Relaxed structures from a DFT study of Sb on Te's site in free-standing monolayer 2H-MoTe2

They can include metastable forms and reference structures, such as a clean host or a free molecule. Learned potentials proposed many of the starting structures, and made any amorphous part.

A slab (Mo36SbTe71, charge +2, net moment 1 μB), relaxed in HSE06:
108
Lattice="21.0747 0 0 -10.5374 18.2512 0 0 0 20" pbc="T T F"
Te -0.001 2.023 8.06
Te 3.505 2.034 8.173
Te 7.027 2.026 8.195
Te 10.536 2.028 8.208
Te 14.047 2.029 8.186
Te 17.571 2.032 8.166
Te -1.761 5.058 8.159
Te 1.762 5.052 8.161
Te 5.274 5.07 8.19
Te 8.783 5.072 8.198
Te 12.29 5.069 8.191
Te 15.797 5.071 8.191
Te -3.518 8.114 8.176
Te -0.001 8.107 8.189
Te 3.519 8.113 8.189
Te 7.031 8.113 8.2
Te 10.535 8.115 8.21
Te 14.045 8.116 8.194
Te -5.276 11.155 8.208
Te -1.757 11.156 8.191
Te 1.761 11.154 8.188
Te 5.273 11.157 8.213
Te 8.784 11.156 8.206
Te 12.291 11.155 8.209
Te -7.026 14.195 8.201
Te -3.517 14.197 8.2
Te 0 14.198 8.207
Te 3.517 14.197 8.196
Te 7.031 14.193 8.206
Te 10.536 14.193 8.212
Te -8.792 17.234 8.182
Te -5.276 17.238 8.205
Te -1.758 17.239 8.197
Te 1.758 17.236 8.197
Te 5.274 17.239 8.212
Te 8.796 17.24 8.178
Mo 0.004 0.104 9.942
Mo -1.672 2.997 9.929
Mo 1.664 2.988 9.932
Mo 3.477 0.022 9.972
Mo 7.022 0.001 9.989
Mo 14.043 0.015 9.987
Mo 17.605 0.024 9.971
Mo 5.256 3.038 9.977
Mo 8.771 3.05 9.991
Mo 12.306 3.047 9.987
Mo 15.821 3.03 9.97
Mo 0.004 6.038 9.953
Mo -3.5 6.08 9.963
Mo 3.498 6.069 9.97
Mo 7.024 6.082 9.988
Mo 10.542 6.079 9.992
Mo 14.039 6.089 9.982
Mo -1.769 9.121 9.974
Mo 1.76 9.123 9.977
Mo 5.274 9.115 9.991
Mo 8.776 9.133 9.999
Mo 12.297 9.125 9.996
Mo 15.81 9.112 9.985
Mo -3.51 12.167 9.989
Mo 0.008 12.157 9.985
Mo 3.503 12.175 9.991
Mo 7.037 12.169 10.002
Mo 10.536 12.165 10.003
Mo 14.04 12.177 9.999
Mo -8.781 15.22 9.991
Mo -5.275 15.208 9.994
Mo -1.765 15.218 9.991
Mo 1.767 15.21 9.991
Mo 5.274 15.2 9.994
Mo 8.784 15.233 9.992
Mo 0.002 18.242 9.99
Te -1.738 5.03 11.741
Te 1.734 5.025 11.747
Te -0.004 8.085 11.744
Te 3.463 2.038 11.754
Te 7.011 2.03 11.778
Te 10.539 2.029 11.772
Te 14.065 2.035 11.779
Te 17.611 2.04 11.753
Te 5.258 5.067 11.77
Te 8.78 5.071 11.784
Te 12.298 5.069 11.784
Te 15.812 5.068 11.756
Te -3.505 8.096 11.772
Te 3.504 8.097 11.77
Te 7.023 8.107 11.787
Te 10.537 8.109 11.783
Te 14.055 8.109 11.783
Te -5.268 11.148 11.775
Te -1.753 11.143 11.773
Te 1.755 11.143 11.779
Te 5.265 11.152 11.777
Te 8.783 11.154 11.799
Te 12.295 11.152 11.792
Te -7.029 14.206 11.792
Te -3.515 14.195 11.783
Te -0.001 14.192 11.772
Te 3.515 14.197 11.789
Te 7.034 14.205 11.789
Te 10.537 14.204 11.785
Te -1.76 17.24 11.785
Te 1.762 17.238 11.783
Te -8.809 17.278 11.763
Te -5.291 17.251 11.767
Te 5.288 17.253 11.758
Te 8.812 17.286 11.766
Sb -0.002 2.034 11.94

A slab (Mo36SbTe71, charge -1), relaxed in r2SCAN+rVV10:
108
Lattice="21.2375 0 0 -10.6187 18.3922 0 0 0 20" pbc="T T F"
Te 0 2.044 8.167
Te 3.538 2.034 8.174
Te 7.074 2.039 8.177
Te 10.619 2.041 8.174
Te 14.165 2.04 8.177
Te 17.7 2.035 8.177
Te -1.76 5.115 8.174
Te 1.764 5.117 8.173
Te 5.303 5.104 8.175
Te 8.847 5.104 8.173
Te 12.393 5.104 8.174
Te 15.938 5.104 8.176
Te -3.535 8.174 8.175
Te 0.001 8.181 8.17
Te 3.537 8.175 8.174
Te 7.076 8.172 8.174
Te 10.619 8.172 8.172
Te 14.163 8.172 8.173
Te -5.31 11.241 8.173
Te -1.77 11.244 8.17
Te 1.769 11.244 8.171
Te 5.309 11.241 8.174
Te 8.848 11.242 8.175
Te 12.388 11.242 8.175
Te -7.081 14.308 8.178
Te -3.542 14.307 8.172
Te -0.001 14.309 8.169
Te 3.539 14.307 8.173
Te 7.078 14.309 8.18
Te 10.617 14.312 8.18
Te -8.844 17.373 8.179
Te -5.31 17.368 8.175
Te -1.771 17.37 8.172
Te 1.771 17.371 8.173
Te 5.309 17.369 8.176
Te 8.841 17.374 8.179
Mo -0.001 0.013 9.958
Mo -1.758 3.062 9.956
Mo 1.761 3.062 9.954
Mo 5.305 3.062 9.968
Mo 8.848 3.061 9.967
Mo 12.39 3.06 9.967
Mo 15.933 3.063 9.969
Mo -3.534 6.132 9.967
Mo 0.002 6.15 9.97
Mo 3.538 6.132 9.967
Mo 7.077 6.127 9.966
Mo 10.619 6.126 9.964
Mo 14.163 6.128 9.966
Mo -5.306 9.198 9.966
Mo -1.765 9.204 9.966
Mo 1.768 9.204 9.966
Mo 5.307 9.198 9.967
Mo 8.849 9.195 9.965
Mo 12.39 9.194 9.964
Mo -7.078 12.262 9.968
Mo -3.539 12.264 9.965
Mo -0.001 12.267 9.963
Mo 3.538 12.264 9.966
Mo 7.077 12.262 9.969
Mo 10.618 12.263 9.969
Mo -8.849 15.329 9.972
Mo -5.307 15.326 9.97
Mo -1.769 15.327 9.965
Mo 1.767 15.327 9.966
Mo 5.303 15.327 9.971
Mo 8.847 15.33 9.973
Mo -7.069 18.386 9.974
Mo -3.539 18.386 9.969
Mo -0.001 18.389 9.966
Mo 3.539 18.387 9.97
Mo 7.068 18.386 9.976
Sb 0.001 2.047 11.833
Te 3.513 2.044 11.761
Te 7.072 2.04 11.761
Te 10.619 2.041 11.76
Te 14.166 2.041 11.762
Te 17.725 2.045 11.763
Te -1.753 5.092 11.759
Te 1.757 5.092 11.757
Te 5.302 5.105 11.76
Te 8.848 5.106 11.758
Te 12.392 5.106 11.757
Te 15.938 5.106 11.76
Te -3.533 8.173 11.759
Te 0.001 8.183 11.764
Te 3.535 8.173 11.759
Te 7.077 8.172 11.757
Te 10.62 8.171 11.756
Te 14.162 8.172 11.757
Te -5.308 11.24 11.759
Te -1.769 11.245 11.758
Te 1.768 11.245 11.758
Te 5.306 11.24 11.76
Te 8.848 11.239 11.76
Te 12.389 11.239 11.759
Te -7.081 14.309 11.764
Te -3.538 14.305 11.76
Te -0.001 14.307 11.759
Te 3.536 14.305 11.761
Te 7.079 14.309 11.764
Te 10.617 14.311 11.764
Te -8.862 17.392 11.763
Te -5.308 17.368 11.767
Te -1.77 17.369 11.761
Te 1.768 17.369 11.761
Te 5.306 17.368 11.769
Te 8.861 17.393 11.764

A slab (Mo36SbTe71, charge -1), relaxed in HSE06:
108
Lattice="21.0747 0 0 -10.5374 18.2512 0 0 0 20" pbc="T T F"
Te 0 2.029 8.174
Te 3.52 2.02 8.191
Te 7.028 2.025 8.214
Te 10.537 2.026 8.221
Te 14.046 2.025 8.214
Te 17.554 2.02 8.192
Te -1.753 5.081 8.193
Te 1.753 5.082 8.193
Te 5.268 5.069 8.21
Te 8.782 5.069 8.222
Te 12.294 5.069 8.223
Te 15.807 5.07 8.21
Te -3.511 8.117 8.215
Te 0 8.122 8.207
Te 3.511 8.117 8.214
Te 7.023 8.113 8.223
Te 10.538 8.112 8.225
Te 14.052 8.113 8.223
Te -5.266 11.155 8.221
Te -1.755 11.158 8.22
Te 1.755 11.158 8.22
Te 5.267 11.155 8.22
Te 8.78 11.155 8.221
Te 12.296 11.155 8.222
Te -7.019 14.195 8.213
Te -3.507 14.194 8.219
Te 0 14.195 8.221
Te 3.508 14.194 8.219
Te 7.02 14.195 8.213
Te 10.538 14.197 8.208
Te -8.769 17.235 8.191
Te -5.259 17.233 8.206
Te -1.752 17.234 8.218
Te 1.753 17.234 8.219
Te 5.26 17.233 8.205
Te 8.77 17.236 8.191
Mo 0 0.01 9.957
Mo -1.748 3.037 9.958
Mo 1.749 3.038 9.957
Mo 5.266 3.039 9.99
Mo 8.781 3.039 10.006
Mo 12.294 3.039 10.006
Mo 15.808 3.039 9.99
Mo -3.509 6.084 9.991
Mo 0 6.096 9.986
Mo 3.51 6.084 9.99
Mo 7.022 6.081 10.004
Mo 10.537 6.083 10.009
Mo 14.053 6.082 10.004
Mo -5.265 9.128 10.007
Mo -1.753 9.13 10.002
Mo 1.753 9.13 10.001
Mo 5.265 9.128 10.006
Mo 8.78 9.127 10.009
Mo 12.295 9.126 10.009
Mo -7.022 12.17 10.006
Mo -3.51 12.169 10.008
Mo 0 12.171 10.008
Mo 3.511 12.169 10.007
Mo 7.022 12.17 10.005
Mo 10.537 12.172 10.003
Mo -8.779 15.213 9.989
Mo -5.263 15.21 10
Mo -1.753 15.208 10.008
Mo 1.754 15.208 10.007
Mo 5.263 15.21 10
Mo 8.78 15.213 9.988
Mo -7.014 18.246 9.984
Mo -3.509 18.246 10
Mo 0 18.249 10.007
Mo 3.51 18.247 10
Mo 7.014 18.246 9.984
Sb 0 2.027 11.826
Te 3.481 2.028 11.764
Te 7.013 2.026 11.784
Te 10.537 2.027 11.793
Te 14.062 2.026 11.785
Te 17.593 2.027 11.764
Te -1.74 5.043 11.764
Te 1.741 5.043 11.764
Te 5.255 5.062 11.779
Te 8.777 5.067 11.792
Te 12.299 5.067 11.792
Te 15.82 5.062 11.78
Te -3.504 8.102 11.785
Te 0 8.106 11.785
Te 3.505 8.102 11.785
Te 7.02 8.109 11.791
Te 10.537 8.112 11.795
Te 14.055 8.109 11.792
Te -5.267 11.155 11.793
Te -1.755 11.152 11.793
Te 1.756 11.152 11.792
Te 5.268 11.155 11.793
Te 8.781 11.16 11.791
Te 12.294 11.16 11.791
Te -7.029 14.208 11.784
Te -3.513 14.198 11.792
Te 0 14.196 11.796
Te 3.514 14.198 11.792
Te 7.03 14.208 11.783
Te 10.538 14.212 11.778
Te -5.273 17.241 11.783
Te -1.758 17.238 11.792
Te 1.759 17.238 11.792
Te 5.274 17.24 11.783
Te -8.796 17.265 11.763
Te 8.796 17.265 11.763

A slab (Mo36SbTe71, charge -2, net moment 1 μB), relaxed in r2SCAN+rVV10:
108
Lattice="21.2375 0 0 -10.6187 18.3922 0 0 0 20" pbc="T T F"
Te -0.002 2.039 8.168
Te 3.543 2.03 8.188
Te 7.08 2.035 8.207
Te 10.619 2.037 8.214
Te 14.156 2.036 8.206
Te 17.692 2.03 8.185
Te -1.765 5.112 8.187
Te 1.764 5.113 8.188
Te 5.306 5.102 8.202
Te 8.847 5.101 8.217
Te 12.39 5.102 8.217
Te 15.931 5.102 8.205
Te -3.537 8.171 8.209
Te 0 8.178 8.2
Te 3.537 8.172 8.21
Te 7.076 8.169 8.216
Te 10.618 8.168 8.218
Te 14.16 8.169 8.215
Te -5.309 11.234 8.215
Te -1.77 11.237 8.213
Te 1.768 11.237 8.213
Te 5.308 11.235 8.214
Te 8.847 11.235 8.216
Te 12.389 11.235 8.213
Te -7.076 14.3 8.207
Te -3.537 14.298 8.211
Te -0.001 14.299 8.214
Te 3.535 14.298 8.212
Te 7.074 14.299 8.204
Te 10.617 14.304 8.202
Te -8.84 17.365 8.181
Te -5.302 17.361 8.197
Te -1.768 17.363 8.212
Te 1.766 17.363 8.212
Te 5.301 17.361 8.2
Te 8.838 17.366 8.185
Mo 0.002 0.007 9.956
Mo -1.76 3.053 9.959
Mo 1.754 3.053 9.959
Mo 5.304 3.058 9.988
Mo 8.847 3.054 10.004
Mo 12.391 3.055 10.004
Mo 15.932 3.053 9.989
Mo -3.531 6.121 9.99
Mo -0.003 6.136 9.986
Mo 3.534 6.122 9.989
Mo 7.071 6.122 10.002
Mo 10.618 6.124 10.007
Mo 14.164 6.124 10.002
Mo -5.306 9.19 10.004
Mo -1.765 9.193 10
Mo 1.765 9.192 10
Mo 5.304 9.193 10.004
Mo 8.847 9.19 10.006
Mo 12.39 9.192 10.006
Mo -7.08 12.259 10.002
Mo -3.539 12.257 10.004
Mo -0.001 12.258 10.006
Mo 3.539 12.257 10.005
Mo 7.076 12.262 10.002
Mo 10.62 12.262 9.999
Mo -8.85 15.332 9.985
Mo -5.305 15.325 9.996
Mo -1.77 15.319 10.004
Mo 1.768 15.321 10.005
Mo 5.308 15.322 9.997
Mo 8.844 15.329 9.986
Mo -7.073 18.378 9.982
Mo -3.541 18.383 9.997
Mo 0 18.386 10.004
Mo 3.538 18.385 9.998
Mo 7.07 18.383 9.983
Sb -0.001 2.037 11.832
Te 3.505 2.036 11.766
Te 7.064 2.036 11.787
Te 10.619 2.037 11.795
Te 14.171 2.036 11.789
Te 17.73 2.037 11.77
Te -1.753 5.074 11.771
Te 1.752 5.075 11.769
Te 5.294 5.094 11.785
Te 8.842 5.1 11.793
Te 12.394 5.101 11.793
Te 15.943 5.094 11.783
Te -3.531 8.157 11.788
Te 0 8.163 11.789
Te 3.531 8.158 11.787
Te 7.073 8.165 11.794
Te 10.618 8.169 11.796
Te 14.162 8.166 11.795
Te -5.31 11.235 11.794
Te -1.771 11.232 11.794
Te 1.769 11.232 11.794
Te 5.309 11.236 11.795
Te 8.849 11.241 11.791
Te 12.387 11.241 11.793
Te -7.086 14.314 11.784
Te -3.543 14.301 11.793
Te -0.001 14.3 11.797
Te 3.542 14.302 11.793
Te 7.084 14.312 11.787
Te 10.617 14.319 11.779
Te -8.866 17.394 11.769
Te -5.316 17.368 11.786
Te -1.774 17.366 11.792
Te 1.772 17.366 11.794
Te 5.314 17.368 11.785
Te 8.865 17.394 11.766

A slab (Mo36SbTe71, charge +1, net moment 2 μB), relaxed in rev-vdW-DF2:
108
Lattice="21.2289 0 0 -10.6145 18.3848 0 0 0 20" pbc="T T F"
Te 0 2.042 8.074
Te 3.533 2.049 8.154
Te 7.08 2.043 8.171
Te 10.615 2.043 8.185
Te 14.15 2.043 8.171
Te 17.696 2.049 8.155
Te -1.773 5.1 8.152
Te 1.773 5.1 8.152
Te 5.313 5.11 8.173
Te 8.848 5.108 8.175
Te 12.381 5.108 8.176
Te 15.917 5.11 8.173
Te -3.541 8.174 8.17
Te 0 8.17 8.178
Te 3.541 8.174 8.171
Te 7.079 8.173 8.176
Te 10.614 8.171 8.183
Te 14.15 8.173 8.175
Te -5.307 11.235 8.186
Te -1.769 11.236 8.173
Te 1.769 11.236 8.173
Te 5.307 11.236 8.186
Te 8.845 11.233 8.177
Te 12.383 11.232 8.177
Te -7.075 14.296 8.172
Te -3.538 14.3 8.173
Te 0 14.3 8.186
Te 3.538 14.3 8.174
Te 7.075 14.296 8.173
Te 10.614 14.293 8.175
Te -8.854 17.363 8.154
Te -5.309 17.364 8.18
Te -1.769 17.363 8.173
Te 1.769 17.363 8.174
Te 5.309 17.364 8.18
Te 8.854 17.364 8.155
Mo 0.001 0.078 9.945
Mo -1.7 3.027 9.943
Mo 1.701 3.026 9.943
Mo 3.511 0.014 9.969
Mo 7.08 0.005 9.985
Mo 14.149 0.005 9.986
Mo 17.717 0.015 9.97
Mo 5.298 3.06 9.976
Mo 8.838 3.07 9.99
Mo 12.391 3.07 9.99
Mo 15.931 3.06 9.977
Mo -3.529 6.123 9.976
Mo 0 6.098 9.968
Mo 3.529 6.122 9.976
Mo 7.082 6.131 9.987
Mo 10.614 6.126 9.992
Mo 14.148 6.131 9.987
Mo -1.775 9.194 9.984
Mo 1.775 9.194 9.985
Mo 5.309 9.184 9.99
Mo 8.843 9.193 9.992
Mo 12.386 9.193 9.992
Mo 15.92 9.183 9.99
Mo 0 12.248 9.989
Mo -3.531 12.261 9.989
Mo 3.531 12.261 9.99
Mo 7.085 12.26 9.992
Mo 10.614 12.25 9.989
Mo 14.144 12.26 9.991
Mo -8.846 15.331 9.978
Mo -5.309 15.315 9.986
Mo -1.776 15.325 9.99
Mo 1.776 15.325 9.99
Mo 5.309 15.315 9.987
Mo 8.846 15.331 9.979
Mo 0 18.377 9.989
Te 3.497 2.049 11.775
Te 7.065 2.045 11.798
Te 10.614 2.042 11.795
Te 14.164 2.045 11.799
Te 17.733 2.05 11.776
Te -1.754 5.069 11.776
Te 1.754 5.069 11.775
Te 5.302 5.104 11.789
Te 8.844 5.107 11.805
Te 12.385 5.107 11.805
Te 15.927 5.104 11.789
Te -3.534 8.161 11.797
Te 0 8.152 11.78
Te 3.534 8.16 11.797
Te 7.076 8.169 11.805
Te 10.615 8.171 11.802
Te 14.153 8.169 11.805
Te -5.306 11.235 11.795
Te -1.768 11.231 11.803
Te 1.768 11.231 11.803
Te 5.306 11.235 11.796
Te 8.846 11.236 11.806
Te 12.383 11.236 11.806
Te -7.083 14.308 11.799
Te -3.541 14.302 11.803
Te 0 14.299 11.794
Te 3.541 14.302 11.804
Te 7.083 14.308 11.8
Te 10.615 14.304 11.791
Te -8.871 17.395 11.778
Te -5.324 17.373 11.781
Te -1.773 17.365 11.803
Te 1.773 17.365 11.803
Te 5.324 17.373 11.783
Te 8.872 17.396 11.777
Sb 0 2.043 11.926

A slab (Mo36SbTe71, net moment 1 μB), relaxed in rev-vdW-DF2:
108
Lattice="21.2289 0 0 -10.6145 18.3848 0 0 0 20" pbc="T T F"
Te 0 2.042 8.11
Te 17.68 2.038 8.135
Te 8.836 17.356 8.133
Te 7.078 2.044 8.18
Te 10.614 2.042 8.183
Te 14.145 2.042 8.171
Te 3.543 2.051 8.158
Te -1.759 5.092 8.178
Te 1.778 5.108 8.158
Te 5.316 5.112 8.169
Te 8.849 5.108 8.18
Te 12.383 5.108 8.179
Te 15.923 5.103 8.178
Te -3.535 8.169 8.176
Te 0.002 8.171 8.174
Te 3.539 8.172 8.18
Te 7.079 8.173 8.18
Te 10.618 8.173 8.185
Te 14.156 8.171 8.185
Te -5.307 11.235 8.186
Te -1.77 11.233 8.183
Te 1.767 11.236 8.178
Te 5.307 11.235 8.183
Te 8.846 11.234 8.179
Te 12.385 11.238 8.186
Te -7.076 14.303 8.176
Te -3.541 14.3 8.183
Te -0.002 14.298 8.183
Te 3.533 14.296 8.175
Te 7.073 14.293 8.171
Te 10.612 14.302 8.176
Te -8.853 17.379 8.178
Te -5.306 17.365 8.173
Te -1.769 17.361 8.177
Te 1.764 17.36 8.175
Te 5.304 17.362 8.181
Mo 21.168 0.05 9.943
Mo 19.474 2.988 9.943
Mo 3.549 0.025 9.976
Mo 14.143 0.004 9.983
Mo 17.72 0.016 9.965
Mo 1.736 3.046 9.959
Mo 15.934 3.044 9.976
Mo 5.302 3.075 9.98
Mo 8.846 3.067 9.99
Mo 12.388 3.067 9.99
Mo -3.534 6.124 9.98
Mo 0.027 6.124 9.976
Mo 3.544 6.119 9.98
Mo 7.08 6.13 9.989
Mo 10.616 6.128 9.993
Mo 14.152 6.123 9.99
Mo -5.301 9.189 9.994
Mo -1.767 9.186 9.989
Mo 1.767 9.195 9.987
Mo 5.31 9.191 9.99
Mo 8.846 9.194 9.993
Mo 12.386 9.194 9.994
Mo -7.076 12.264 9.994
Mo -3.537 12.257 9.993
Mo 0.001 12.255 9.992
Mo 3.534 12.258 9.99
Mo 7.081 12.259 9.989
Mo 10.608 12.26 9.989
Mo -8.848 15.325 9.98
Mo -5.313 15.326 9.989
Mo -1.77 15.322 9.991
Mo 1.771 15.321 9.989
Mo 5.306 15.311 9.983
Mo 8.836 15.342 9.975
Mo -3.537 18.381 9.987
Mo -0.001 18.38 9.989
Te 7.067 2.045 11.792
Te 10.615 2.042 11.797
Te 14.16 2.041 11.795
Te 17.717 2.033 11.792
Te 3.513 2.057 11.786
Te -1.745 5.055 11.757
Te 1.769 5.079 11.788
Te 5.307 5.107 11.796
Te 8.845 5.107 11.802
Te 12.386 5.105 11.803
Te 15.932 5.093 11.789
Te -3.53 8.156 11.801
Te 0.003 8.159 11.795
Te 3.535 8.162 11.793
Te 7.076 8.171 11.802
Te 10.616 8.172 11.803
Te 14.158 8.167 11.801
Te -5.307 11.236 11.802
Te -1.768 11.23 11.8
Te 1.769 11.232 11.802
Te 5.307 11.236 11.797
Te 8.845 11.238 11.803
Te 12.382 11.242 11.8
Te -7.085 14.315 11.801
Te -3.543 14.303 11.8
Te 0.001 14.3 11.799
Te 3.539 14.3 11.8
Te 7.08 14.307 11.795
Te 10.608 14.315 11.789
Te -8.878 17.41 11.756
Te -5.316 17.373 11.795
Te -1.772 17.364 11.802
Te 1.77 17.363 11.8
Te 5.32 17.371 11.773
Te 8.851 17.391 11.793
Sb 0.004 2.045 11.89

A slab (Mo36SbTe71, charge -1), relaxed in rev-vdW-DF2:
108
Lattice="21.2289 0 0 -10.6145 18.3848 0 0 0 20" pbc="T T F"
Te 0 2.043 8.149
Te 3.542 2.034 8.161
Te 7.078 2.039 8.175
Te 10.615 2.041 8.179
Te 14.153 2.039 8.175
Te 17.688 2.035 8.164
Te -1.762 5.113 8.162
Te 1.766 5.115 8.162
Te 5.305 5.104 8.172
Te 8.845 5.105 8.18
Te 12.386 5.105 8.181
Te 15.928 5.105 8.173
Te -3.534 8.174 8.175
Te 0.001 8.179 8.168
Te 3.536 8.174 8.175
Te 7.075 8.171 8.181
Te 10.615 8.171 8.182
Te 14.156 8.171 8.18
Te -5.306 11.237 8.178
Te -1.768 11.239 8.176
Te 1.768 11.239 8.176
Te 5.305 11.237 8.179
Te 8.843 11.238 8.181
Te 12.384 11.238 8.181
Te -7.074 14.301 8.175
Te -3.536 14.299 8.176
Te -0.001 14.3 8.176
Te 3.534 14.299 8.177
Te 7.072 14.301 8.177
Te 10.613 14.305 8.173
Te -8.838 17.364 8.163
Te -5.302 17.36 8.168
Te -1.767 17.361 8.176
Te 1.767 17.361 8.177
Te 5.301 17.36 8.169
Te 8.836 17.365 8.163
Mo -0.001 0.013 9.955
Mo -1.757 3.058 9.955
Mo 1.759 3.058 9.953
Mo 5.305 3.06 9.977
Mo 8.846 3.06 9.987
Mo 12.385 3.06 9.987
Mo 15.925 3.061 9.977
Mo -3.531 6.128 9.977
Mo 0.002 6.142 9.975
Mo 3.535 6.129 9.976
Mo 7.074 6.126 9.985
Mo 10.615 6.127 9.989
Mo 14.159 6.126 9.985
Mo -5.302 9.194 9.987
Mo -1.764 9.198 9.983
Mo 1.766 9.198 9.983
Mo 5.304 9.194 9.987
Mo 8.845 9.194 9.989
Mo 12.386 9.193 9.989
Mo -7.073 12.26 9.987
Mo -3.536 12.258 9.986
Mo -0.001 12.26 9.986
Mo 3.535 12.258 9.987
Mo 7.072 12.259 9.988
Mo 10.614 12.262 9.986
Mo -8.844 15.325 9.977
Mo -5.302 15.321 9.983
Mo -1.767 15.319 9.986
Mo 1.765 15.319 9.987
Mo 5.299 15.322 9.984
Mo 8.842 15.326 9.978
Mo -7.065 18.378 9.975
Mo -3.536 18.379 9.983
Mo -0.001 18.382 9.987
Mo 3.536 18.38 9.984
Mo 7.064 18.378 9.977
Te 3.509 2.041 11.778
Te 7.066 2.039 11.79
Te 10.615 2.041 11.796
Te 14.163 2.04 11.791
Te 17.72 2.042 11.779
Te -1.751 5.083 11.779
Te 1.756 5.083 11.777
Te 5.296 5.099 11.787
Te 8.842 5.104 11.795
Te 12.389 5.104 11.794
Te 15.936 5.1 11.788
Te -3.529 8.164 11.79
Te 0.001 8.17 11.792
Te 3.531 8.164 11.791
Te 7.073 8.169 11.794
Te 10.616 8.171 11.796
Te 14.159 8.169 11.794
Te -5.305 11.237 11.795
Te -1.768 11.236 11.795
Te 1.767 11.235 11.795
Te 5.305 11.236 11.796
Te 8.845 11.241 11.795
Te 12.384 11.241 11.794
Te -7.08 14.31 11.791
Te -3.539 14.3 11.795
Te -0.001 14.299 11.797
Te 3.536 14.3 11.796
Te 7.077 14.31 11.791
Te 10.613 14.314 11.788
Te -8.859 17.389 11.779
Te -5.309 17.364 11.792
Te -1.77 17.362 11.795
Te 1.769 17.363 11.795
Te 5.307 17.364 11.793
Te 8.858 17.39 11.78
Sb 0.002 2.044 11.851
